Relaxed structures: amorphous Ge42Ga26Se32

A learned potential made each cell by melting and quenching, and DFT then relaxed it at 0 K.

A cell of the glass, with its volume free (26 Ga, 42 Ge and 32 Se atoms), relaxed in r2SCAN+rVV10:
100
Lattice="13.4851 0 0 0 13.4851 0 0 0 13.4851" pbc="T T T"
Se 0.286 2.668 0.335
Ge 3.537 10.8 0.303
Ge 6.054 10.74 0.631
Ga 6.463 1.202 0.668
Ge 7.791 5.234 0.784
Se 4.316 3.7 0.864
Se 13.299 8.432 0.948
Ga 6.311 7.225 1.133
Se 3.898 7.274 1.168
Ge 0.875 4.854 1.323
Ge 4.035 1.407 1.511
Ge 13.071 12.622 1.5
Ga 1.354 0.852 1.596
Se 10.121 1.958 1.714
Ga 11.225 7.206 1.658
Ga 0.406 10.474 2.277
Ga 3.105 5.273 2.406
Se 2.782 10.449 2.52
Ge 12.379 5.338 2.623
Ge 7.912 1.181 2.709
Ga 7.152 10.782 2.832
Ga 11.287 13.474 2.909
Se 9.931 8.676 3.128
Ge 10.544 3.86 3.16
Ge 8.327 4.853 3.15
Se 6.373 8.418 3.385
Ge 8.996 12.518 3.39
Ga 4.197 0.859 3.916
Ge 0.978 1.859 3.878
Se 1.575 7.459 3.91
Se 5.424 12.18 3.958
Ga 8.271 7.097 4.156
Ge 7.331 2.947 4.357
Se 12.937 10.632 4.622
Ge 0.06 5.766 4.691
Ge 3.65 4.715 4.775
Se 2.124 13.421 4.8
Se 12.342 1.093 4.948
Ga 11.346 8.838 5.115
Ge 5.056 2.778 5.177
Ge 10.848 2.97 5.411
Ge 1.444 3.801 5.376
Se 8.979 13.028 5.818
Ga 6.618 12.343 6.038
Ga 2.256 7.997 6.164
Se 3.024 10.336 6.161
Ge 8.753 2.003 6.254
Ge 12.095 6.877 6.271
Se 8.253 6.56 6.451
Se 4.123 6.414 6.587
Se 9.995 10.169 6.614
Ge 0.808 11.481 6.639
Se 6.4 9.932 6.654
Ge 11.477 4.687 7.129
Ge 1.283 2.142 7.319
Ga 5.122 2.203 7.542
Ga 8.317 8.683 7.487
Ge 0.329 7.831 7.673
Ge 5.348 13.289 7.826
Ga 4.522 10.875 8.048
Se 11.621 13.254 7.97
Ge 0.044 4.094 8.231
Ge 13.333 9.991 8.561
Se 3.178 3.194 8.657
Ga 11.085 11 8.725
Se 6.63 3.678 8.832
Ge 8.667 2.35 8.938
Se 9.886 4.823 8.936
Ga 3.377 5.749 8.937
Se 7.384 13.242 9.202
Ge 0.908 6.139 9.272
Se 8.727 8.331 9.851
Ga 12.284 0.535 10.067
Ge 13.087 2.811 10.282
Ge 4.906 10.186 10.337
Ge 9.249 10.778 10.462
Ga 6.392 8.279 10.688
Ge 5.002 6.233 10.753
Ge 0.829 10.179 10.785
Ge 11.305 4.359 10.932
Ga 5.991 12.319 10.922
Se 3.851 0.177 10.972
Ga 3.669 2.607 11.127
Ge 5.719 3.923 11.161
Ge 12.768 6.487 11.191
Se 0.405 12.556 11.336
Ge 9.454 2.67 11.479
Se 10.333 0.345 11.625
Ge 3.027 9.474 11.741
Ge 1.438 3.39 11.76
Ga 12.627 8.873 12.066
Ga 3.236 7.007 12.283
Ge 1.174 5.722 12.519
Se 10.661 10.253 12.535
Ge 7.379 3.168 12.835
Ga 11.956 12.332 12.873
Se 7.233 12.595 13.017
Se 7.194 8.888 13.055
Ga 3.367 13.194 13.291
Se 9.835 6.271 13.354

A cell of the glass, with its volume free (26 Ga, 42 Ge and 32 Se atoms), relaxed in r2SCAN+rVV10:
100
Lattice="13.4332 0 0 0 13.4332 0 0 0 13.4332" pbc="T T T"
Se 12.643 11.798 0.337
Se 4.534 1.348 0.503
Se 0.108 6.08 0.459
Se 5.829 4.967 0.565
Ga 12.716 3.803 0.938
Ge 2.493 5.271 0.888
Ge 7.908 8.021 0.865
Se 10.351 8.777 0.933
Ge 8.264 4.474 1.123
Ge 3.381 7.59 1.063
Ga 2.787 11.353 1.13
Se 1.05 2.291 1.166
Se 1.514 9.203 1.204
Ga 8.218 0.737 1.721
Ge 5.135 11.105 1.732
Ge 5.887 13.43 2.116
Ga 12.915 12.615 2.661
Se 11.428 4.326 2.82
Se 1.899 12.991 2.832
Se 8.891 11.501 2.963
Ge 6.82 6.928 3.061
Ge 4.507 7.733 3.207
Ga 10.317 9.626 3.279
Ge 3.175 4.381 3.38
Ga 7.448 4.592 3.478
Ga 0.955 9.167 3.545
Ge 9.282 1.635 3.778
Ge 4.89 10.014 3.918
Ge 11.516 0.694 3.969
Se 0.508 6.847 3.986
Se 12.523 10.576 4.041
Ga 5.378 3.377 4.127
Ge 5.466 0.917 4.399
Ge 12.532 2.867 4.443
Se 1.654 2.818 4.701
Ge 2.91 6.489 4.706
Ge 9.97 7.991 5.017
Ge 9.11 3.805 5.093
Se 2.664 10.032 5.09
Ge 7.557 7.89 5.165
Ga 2.211 12.463 5.226
Ge 7.716 0.575 5.298
Ge 8.274 11.703 5.263
Ga 11.997 6.656 5.653
Ge 6.562 10.11 5.705
Ge 11.378 4.318 6.009
Se 5.408 4.615 6.312
Ge 4.309 13.146 6.265
Ge 11.493 13.411 6.278
Ge 0.364 12.945 6.758
Ge 10.094 11.537 6.871
Ge 7.518 3.72 7.065
Ga 2.125 2.85 7.212
Ge 2.659 7.199 7.156
Ge 10.326 9.142 7.156
Ge 6.98 7.335 7.509
Ge 7.991 1.371 7.583
Se 4.318 1.766 7.647
Ga 5.647 11.437 7.559
Ga 10.471 1.514 7.926
Ge 12.056 7.617 7.89
Se 1.51 5.199 8.02
Ga 0.787 8.634 8.241
Se 0.728 1.293 8.353
Se 11.568 3.708 8.37
Se 0.623 11.197 8.449
Ge 8.19 5.525 8.551
Ge 4.703 7.572 8.552
Se 8.322 9.032 8.628
Se 4.144 9.945 8.897
Ga 10.548 5.988 9.007
Ga 9.345 11.969 9.147
Se 7.02 12.868 9.123
Se 10.731 0.366 10.058
Ga 4.307 1.48 10.143
Ga 12.415 11.97 10.163
Ga 1.488 6.05 10.448
Se 6.369 2.998 10.591
Ge 7.009 5.405 10.695
Se 1.055 8.493 10.683
Se 10.708 10.272 10.654
Se 2.349 2.857 10.832
Ge 4.83 6.469 10.886
Ga 3.087 9.811 11.21
Se 10.608 6.628 11.451
Ge 12.767 5.443 11.605
Ga 3.097 4.934 11.896
Ge 0.404 12.886 11.887
Ga 4.649 13.249 11.91
Se 11.918 3.185 12.079
Ge 2.604 11.949 12.225
Ga 0.618 1.844 12.29
Ga 6.688 11.922 12.373
Ge 4.577 8.354 12.469
Ge 8.452 6.086 12.682
Ga 6.149 2.845 12.967
Ga 10.464 10.857 13.033
Se 8.905 12.666 13.062
Se 8.531 2.391 13.33
Ge 6.382 9.729 13.394

A cell of the glass, with its volume free (26 Ga, 42 Ge and 32 Se atoms), relaxed in r2SCAN+rVV10:
100
Lattice="13.4732 0 0 0 13.4732 0 0 0 13.4732" pbc="T T T"
Ga 4.126 7.966 0.147
Ge 12.002 2.685 0.276
Se 5.715 6.203 0.542
Ge 12.639 0.355 0.591
Ge 8.023 2.014 1.221
Ge 3.983 10.294 1.227
Se 1.514 10.782 1.178
Ga 4.102 1.811 1.372
Ga 1.358 13.309 1.459
Se 9.593 6.194 1.57
Ga 12.029 6.028 1.735
Se 2.485 6.648 1.784
Se 7.649 11.371 1.777
Ga 2.694 3.9 1.939
Ge 11.37 10.611 1.916
Ga 8.86 0.033 2.382
Ge 11.275 12.999 2.413
Se 11.997 3.643 2.523
Se 7.068 3.661 2.597
Ge 0.353 7.3 2.808
Ge 0.05 9.765 2.863
Ga 5.398 11.454 2.95
Ge 9.225 9.959 2.972
Se 5.092 0.377 3.308
Ga 8.603 7.65 3.283
Se 6.084 7.861 3.328
Ge 0.831 3.307 3.413
Ge 1.395 0.892 3.628
Se 4.179 4.329 3.969
Se 9.279 1.347 4.417
Ge 12.804 13.34 4.389
Ge 8.36 3.635 4.702
Ge 4.172 6.718 4.719
Ge 5.623 9.88 4.779
Se 3.141 9.782 4.864
Ge 13.385 11.007 4.989
Ga 3.305 0.636 5.145
Se 0.352 6.888 5.221
Ge 9.175 10.802 5.238
Se 9.633 6.583 5.318
Ga 0.533 4.399 5.667
Ge 4.017 2.893 5.987
Ga 8.83 13.064 5.983
Ge 11.374 10.146 6.107
Ge 6.363 3.577 6.321
Ga 11.69 7.789 6.27
Se 11.808 3.336 6.362
Ge 7.32 9.734 6.512
Ga 12.385 0.896 6.574
Se 5.839 5.994 6.564
Ge 1.702 10.465 6.677
Se 6.584 0.019 6.76
Ga 7.828 7.387 6.787
Ge 2.672 12.71 7.174
Ge 2.401 4.243 7.294
Ge 10.539 13.209 7.653
Ga 6.555 11.384 8.122
Ge 0.774 0.479 8.197
Ge 11.676 11.204 8.346
Se 12.468 7.296 8.466
Ga 10.884 3.323 8.647
Ga 0.838 8.892 8.582
Ge 6.805 3.536 8.718
Ga 7.207 1.183 8.848
Ga 3.567 5.875 8.839
Ge 4.277 11.91 8.85
Ge 1.502 2.682 9.036
Se 8.843 7.027 8.99
Se 4.967 8.043 9.046
Ge 9.66 1.237 9.235
Ge 8.937 4.621 9.31
Se 9.979 9.974 9.621
Se 13.008 3.867 9.913
Ga 13.226 12.443 9.873
Se 5.033 0.535 9.96
Ga 7.964 11.242 10.071
Ge 5.101 4.421 10.21
Se 1.845 7.145 10.161
Ga 6.898 7.448 10.447
Se 0.896 10.436 10.675
Ge 3.162 3.091 10.832
Ge 3.265 10.795 10.784
Ge 3.673 8.399 11.127
Ge 9.91 0.784 11.554
Ge 8.87 4.724 11.769
Se 7.237 9.471 11.784
Ge 6.511 5.521 11.875
Ga 9.713 9.003 11.896
Ge 11.876 12.836 11.974
Se 8.275 12.589 12.119
Ga 5.983 13.344 12.135
Ga 13.309 4.148 12.328
Se 2.249 4.336 12.647
Ga 10.086 6.691 12.593
Se 12.57 6.444 12.832
Ge 4.169 11.865 12.8
Se 11.351 10.528 12.946
Ge 9.646 2.75 13.013
Se 2.822 0.43 13.062
Se 6.056 2.037 13.231

A cell of the glass, with its volume free (26 Ga, 42 Ge and 32 Se atoms), relaxed in r2SCAN+rVV10:
100
Lattice="13.3624 0 0 0 13.3624 0 0 0 13.3624" pbc="T T T"
Ge 10.309 7.097 0.44
Ge 2.885 4.199 0.529
Ge 1.026 7.513 0.73
Se 5.604 11.083 1.04
Ge 4.408 2.296 1.174
Ga 12.773 3.232 1.354
Se 9.66 10.811 1.432
Ge 2.956 8.981 1.549
Ga 12.089 10.48 1.483
Ge 12.208 8.074 1.618
Ge 3.168 11.623 1.602
Ge 8.442 3.381 1.67
Ge 1.076 5.194 1.798
Se 0.481 1.062 1.936
Se 8.877 5.814 2.093
Ga 6.858 7.143 2.052
Ga 10.062 13.193 2.272
Ge 10.502 2.376 2.359
Ga 2.863 0.807 2.528
Se 4.8 6.07 2.65
Ge 6.35 2.645 2.732
Se 0.504 11.166 3.181
Ga 6.413 10.937 3.349
Ga 12.332 13.055 3.327
Se 7.503 8.763 3.726
Ga 3.256 7.697 3.846
Ge 12.621 7.486 3.933
Ge 1.271 6.055 4.047
Se 8.153 12.54 3.967
Ga 5.583 4.348 4.254
Se 4.288 11.081 4.383
Ge 6.673 1.009 4.558
Ga 13.011 9.653 4.844
Ge 10.339 2.59 4.852
Se 10.468 6.821 4.913
Ge 2.893 1.43 5.001
Se 10.781 10.497 5.349
Ge 12.015 0.881 5.411
Ga 4.667 13.224 5.502
Se 3.737 3.651 5.607
Ge 0.409 4.502 5.678
Ga 11.313 4.66 5.725
Se 7.342 5.313 5.708
Ga 6.687 7.721 5.887
Ge 0.719 2.019 6.087
Ge 8.311 1.875 6.179
Se 4.328 7.71 6.271
Se 1.455 9.696 6.396
Ga 10.167 8.497 6.713
Ge 10.961 12.43 6.803
Ge 0.993 12.169 6.851
Ga 6.964 3.533 7.507
Se 7.96 8.945 7.465
Se 1.323 5.746 7.591
Se 4.969 11.916 7.601
Ge 8.689 13.164 7.584
Ga 0.483 8.119 8.002
Se 11.01 4.052 8.078
Ge 0.64 2.184 8.523
Se 11.567 8.037 8.536
Se 12.491 11.676 8.559
Ge 2.793 12.363 8.623
Ge 4.798 2.856 8.816
Ga 4.196 8.078 8.835
Ga 13.253 4.453 9.092
Ga 6.63 12.809 9.087
Se 5.997 6.404 9.246
Ge 2.788 1.35 9.266
Ge 8.974 4.311 9.398
Ga 12.371 0.606 9.5
Se 9.815 0.951 9.464
Ge 1.885 8.548 9.919
Se 6.245 1.556 10.337
Se 9.337 6.604 10.345
Ga 4.568 4.749 10.392
Ge 9.941 10.184 10.503
Ge 2.632 10.836 10.563
Ge 4.762 9.681 10.673
Se 6.862 11.126 10.87
Ge 9.853 12.652 11.342
Se 10.171 3.312 11.425
Ge 13.272 5.105 11.374
Ga 7.182 6.42 11.411
Se 12.246 9.72 11.497
Ge 2.225 1.125 11.671
Ge 1.343 7.006 11.733
Se 12.013 0.273 12.022
Ga 10.978 5.594 12.026
Ge 3.465 5.932 12.217
Se 6.306 4.37 12.323
Ge 4.616 1.046 12.409
Ge 2.071 12.087 12.584
Ga 8.207 2.912 12.714
Ge 0.918 3.177 12.672
Ga 6.236 12.638 12.698
Ge 4.348 8.244 12.816
Ga 9.529 9.302 12.806
Ge 13.03 11.55 12.866
Se 8.396 0.418 13.064
Se 6.831 8.142 13.158

A cell of the glass, with its volume free (26 Ga, 42 Ge and 32 Se atoms), relaxed in r2SCAN+rVV10:
100
Lattice="13.4542 0 0 0 13.4542 0 0 0 13.4542" pbc="T T T"
Ge 7.885 6.619 0.025
Se 12.36 7.455 0.422
Se 3.015 6.508 0.785
Se 7.966 1.358 0.879
Ga 3.743 4.225 1.11
Ge 6.221 11.162 1.318
Ge 4.088 10.055 1.461
Ga 6.131 0.067 1.821
Ga 13.403 3.409 1.934
Se 9.749 4.357 1.982
Ge 4.717 7.763 2.034
Se 12.291 1.376 2.109
Se 10.894 11.751 2.117
Ga 9.546 9.681 2.248
Ga 9.929 1.835 2.328
Se 5.928 4.123 2.284
Ge 6.844 6.444 2.303
Se 2.306 2.787 2.362
Ga 11.225 6.375 2.391
Se 1.405 12.742 2.599
Se 0.545 9.207 3.095
Se 7.446 10.459 3.221
Ga 2.578 10.675 3.216
Se 13.377 5.486 3.316
Ga 12.922 11.46 3.39
Ge 4.944 0.902 3.797
Ge 10.166 7.998 3.855
Ga 2.732 0.129 4.521
Ge 5.165 3.243 4.518
Ge 8.007 7.036 4.531
Ga 9.72 1.19 4.645
Ga 2.755 3.644 4.643
Se 4.316 7.656 4.558
Ga 6.434 8.939 5.133
Ge 12.217 5.35 5.519
Ge 0.143 9.026 5.484
Ge 10.529 3.491 5.597
Se 3.048 11.274 5.568
Se 1.405 1.838 5.733
Ge 5.965 0.014 5.758
Se 9.072 11.047 5.843
Se 12.983 11.478 5.82
Ge 11.514 7.745 5.869
Ge 8.639 5.145 6.036
Ge 5.513 11.106 6.145
Ge 10.656 12.804 6.113
Ge 2.373 5.512 6.174
Ge 2.376 7.955 6.21
Ge 7.883 1.335 6.335
Ge 6.819 3.556 6.357
Se 0.312 5.109 7.314
Se 4.525 1.051 7.844
Se 11.457 2.736 7.801
Ga 2.49 2.402 7.901
Se 6.716 8.141 7.913
Ge 10.471 8.188 8.099
Ga 8.867 10.025 8.05
Ge 3.649 4.557 8.169
Ge 9.327 6.031 8.258
Ga 10.583 0.452 8.362
Ge 8.218 0.683 8.649
Ge 5.421 11.331 8.572
Ge 6.07 4.165 8.65
Ge 2.782 8.303 8.688
Se 1.6 11.775 8.895
Ge 7.713 11.812 9.243
Ge 5 9.135 9.266
Ga 10.617 4.418 9.435
Ga 7.205 6.221 9.413
Ga 3.828 12.82 9.502
Se 0.73 2.187 9.644
Se 2.531 6.072 9.81
Ga 0.931 9.466 9.844
Se 11.651 12.235 9.812
Ge 12.035 8.384 10.024
Ge 7.119 2.327 10.16
Se 12.485 5.924 10.323
Ga 0.329 13.275 10.256
Ge 9.297 3.166 11.123
Ge 5.453 9.061 11.645
Ge 8.083 12.3 11.572
Ge 6.24 6.746 11.682
Ga 3.987 5.879 11.823
Ga 3.429 12.682 11.901
Se 10.958 1.696 12.036
Ga 1.501 2.474 11.952
Ga 10.453 12.769 12.033
Ga 6.778 0.813 12.096
Se 3.807 3.463 12.205
Se 1.384 9.194 12.177
Ge 11.195 9.178 12.422
Se 1.142 0.115 12.564
Ga 11.718 5.524 12.551
Ge 3.459 10.251 12.561
Ge 7.26 10.357 12.693
Ge 9.453 4.767 13.024
Se 0.343 4.288 13.164
Ge 12.144 11.413 13.32
Se 4.687 0.691 13.361
Ge 8.991 8.833 13.438

A cell of the glass, with its volume free (26 Ga, 42 Ge and 32 Se atoms), relaxed in r2SCAN+rVV10:
100
Lattice="13.4337 0 0 0 13.4337 0 0 0 13.4337" pbc="T T T"
Ge 2.091 11.931 0.146
Se 10.469 10.363 0.263
Se 4.148 8.55 0.398
Se 5.343 2.551 0.472
Ge 0.826 4.427 0.594
Ga 0.82 0.515 0.934
Ge 11.001 2.642 1.25
Ge 10.872 6.542 1.225
Ga 2.328 9.884 1.344
Ga 7.297 1.441 1.412
Ge 12.582 10.804 1.544
Ga 8.532 5.678 1.605
Ge 11.924 0.421 1.703
Se 0.362 8.529 1.689
Ge 12.242 4.607 1.943
Se 2.881 5.099 1.87
Ge 8.76 3.218 2.037
Se 7.416 9.724 2.241
Se 2.673 1.078 2.638
Ga 5.175 8.993 2.556
Se 6.252 13.26 3.03
Ge 10.503 7.741 3.383
Ge 8.031 7.265 3.545
Se 3.31 10.483 3.544
Ge 11.438 10.004 3.616
Ga 2.803 3.287 3.75
Ge 2.496 6.583 3.896
Se 5.051 6.931 3.942
Ga 7.568 11.428 4.034
Ge 11.778 0.102 4.069
Ge 12.652 4.38 4.322
Ga 9.158 2.89 4.428
Ga 2.466 12.916 4.523
Se 10.051 11.801 4.647
Ga 1.759 8.854 4.691
Ge 11.444 2.39 5
Se 4.982 3.174 5.015
Ga 5.758 0.892 5.136
Ge 1.473 4.719 5.231
Ge 11.225 6.186 5.218
Se 8.857 5.189 5.336
Ge 13.15 10.038 5.329
Ge 0.179 12.459 5.296
Se 8.14 1.075 5.857
Ga 5.305 8.276 6.037
Se 8.759 8.935 5.968
Ge 6.751 10.262 6.094
Se 4.159 12.902 6.224
Se 3.054 8.854 6.823
Ga 3.775 2.803 7.22
Ge 13.177 0.231 7.43
Ge 11.568 2.096 7.388
Se 5.805 6.28 7.445
Ge 2.423 4.887 7.52
Ge 11.87 6.234 7.623
Ge 12.333 9.711 7.599
Ga 8.151 5.583 7.676
Ga 1.835 1.462 8.022
Ge 9.295 1.468 8.027
Ge 9.901 9.278 8.017
Ga 1.928 11.427 8.069
Se 6.365 10.959 8.328
Ga 2.143 7.165 8.404
Ge 12.168 4.087 8.711
Ge 9.804 6.944 8.668
Ge 12.154 11.853 8.716
Ge 7.998 3.38 8.819
Ge 5.633 2.72 8.904
Ge 13.239 7.843 8.898
Se 1.087 3.645 9.158
Ga 8.532 10.798 9.421
Ge 9.639 13.03 9.605
Ga 5.662 6.668 9.849
Se 2.348 0.05 9.999
Ge 3.397 10.245 10.137
Se 5.719 0.644 10.225
Se 3.483 7.679 10.406
Se 4.76 4.36 10.56
Ga 0.18 12.487 10.574
Ge 11.987 8.486 10.997
Ga 10.682 10.585 11.027
Ga 8.064 0.774 11.111
Ga 11.653 4.723 11.127
Ge 10.174 6.747 11.053
Ge 11.512 0.294 11.267
Se 8.492 3.276 11.283
Ge 7.671 7.256 11.323
Se 7.397 9.677 11.744
Se 1.294 10.552 11.68
Ge 3.942 1.102 11.994
Se 0.558 5.809 12.084
Ga 4.974 10.23 12.071
Ge 11.676 2.581 12.318
Ga 6.389 4.01 12.343
Se 0.77 2.33 12.69
Ga 12.598 7.542 13.148
Se 6.732 6.179 13.349
Se 4.504 12.397 13.29
Se 8.055 13.1 13.322
Ge 10.543 12.772 13.385
